Relaxed surfaces of CoGeTe (P21/c)

Miller indices refer to the conventional cell with roughly a = 6.2 Å, b = 6.1 Å, c = 6.3 Å, beta = 116.5°. A slab's termination, or an adsorbate's site, needn't be the most stable one. Unless it was free, the lattice is the bulk crystal's, which may come from another functional.

A (100) slab (8 Co, 8 Ge and 8 Te atoms), relaxed in r2SCAN+rVV10:
24
Lattice="6.1319 0 0 0 6.2567 0 0 0 23.603" pbc="T T F"
Te 3.804 1.574 7.037
Te 5.394 4.703 7.037
Co 6.1 2.455 7.887
Co 3.098 5.583 7.887
Ge 0.947 0.298 8.199
Ge 2.119 3.427 8.199
Ge 4.039 0.026 9.821
Ge 5.159 3.154 9.821
Co 6.11 1.029 10.254
Co 3.088 4.158 10.254
Te 2.291 1.837 10.926
Te 0.775 4.965 10.926
Te 5.357 1.292 12.677
Te 3.841 4.42 12.677
Co 3.044 2.099 13.349
Co 0.022 5.227 13.349
Ge 0.973 3.102 13.782
Ge 2.093 6.231 13.782
Ge 4.013 2.83 15.404
Ge 5.185 5.958 15.404
Co 3.034 0.674 15.716
Co 0.032 3.802 15.716
Te 0.738 1.554 16.566
Te 2.328 4.682 16.566

A (001) slab (8 Co, 8 Ge and 8 Te atoms), relaxed in r2SCAN+rVV10:
24
Lattice="6.1319 0 0 0 6.2309 0 0 0 23.8478" pbc="T T F"
Te 2.319 0.06 7.09
Ge 1.088 3.243 7.522
Co 0.088 5.266 7.744
Co 3.035 2.245 8.049
Ge 4.069 4.37 8.145
Te 5.38 1.343 8.249
Te 0.791 4.873 10.031
Ge 2.103 1.744 10.052
Co 3.101 3.876 10.321
Co 0.029 0.91 10.741
Ge 5.161 3.009 10.998
Te 3.838 6.156 11.126
Te 2.294 3.453 12.722
Ge 0.971 0.369 12.849
Co 6.103 2.468 13.106
Co 3.031 5.734 13.527
Ge 4.029 1.634 13.795
Te 5.341 4.736 13.817
Te 0.752 2.035 15.599
Ge 2.063 5.239 15.702
Co 3.096 1.134 15.798
Co 6.044 4.343 16.104
Ge 5.044 0.135 16.326
Te 3.813 3.318 16.758

A (010) slab (8 Co, 8 Ge and 8 Te atoms), relaxed in r2SCAN+rVV10:
24
Lattice="6.2309 0 0 -2.8527 5.5685 0 0 0 25.3635" pbc="T T F"
Ge 2.991 1.952 7.22
Te -1.563 4.82 7.2
Co 2.478 3.902 8.233
Co 0.982 1.612 8.254
Te 4.883 0.77 8.767
Ge 0.288 3.707 9.016
Ge 1.801 0.86 10.203
Te 3.447 3.546 10.413
Co -0.51 4.38 11.129
Co 3.899 1.179 11.184
Te -0.042 2.008 11.906
Ge 1.613 4.674 12.105
Ge 3.039 1.89 13.259
Te -1.468 4.792 13.457
Co 0.917 1.596 14.234
Co 2.472 3.963 14.18
Te 4.874 0.762 14.95
Ge 0.375 3.644 15.161
Ge 1.715 0.923 16.348
Te 3.457 3.554 16.597
Co 3.904 1.118 17.131
Co -0.444 4.397 17.109
Ge 1.564 4.737 18.143
Te -0.137 2.035 18.163

A (11-1) slab (12 Co, 12 Ge and 12 Te atoms), relaxed in r2SCAN+rVV10:
36
Lattice="6.5131 0 0 -3.2318 8.1228 0 0 0 25.9933" pbc="T T F"
Ge -1.548 4.303 7.15
Te 1.558 5.004 7.379
Te -0.032 1.537 8.154
Ge 3.345 1.829 8.601
Co 3.506 4.093 8.913
Co -0.231 4.064 9.027
Co 1.881 0.138 9.056
Co 1.407 8.083 9.07
Ge -0.055 6.341 9.499
Te 3.392 6.551 9.592
Te 1.669 3.636 10.672
Ge 4.85 3.748 10.819
Ge 1.664 0.974 11.174
Te 4.836 1.032 11.31
Te -0.058 6.237 12.299
Ge 3.327 6.403 12.415
Co 0.195 0.57 12.949
Co 3.037 0.565 13.045
Co 4.671 4.573 13.013
Co 1.843 4.685 12.981
Ge 3.186 2.855 13.578
Te 0.058 3.021 13.694
Te 4.909 0.104 14.683
Ge 1.567 0.162 14.819
Ge 1.663 5.51 15.175
Te -1.669 5.622 15.321
Te 3.122 2.707 16.401
Ge 0.055 2.917 16.495
Co 1.351 0.998 16.937
Co 5.106 1.175 16.923
Co 0.231 5.194 16.966
Co 3.007 5.165 17.08
Ge 3.168 7.429 17.392
Te 0.032 7.721 17.84
Te -1.558 4.254 18.614
Ge 1.548 4.955 18.844
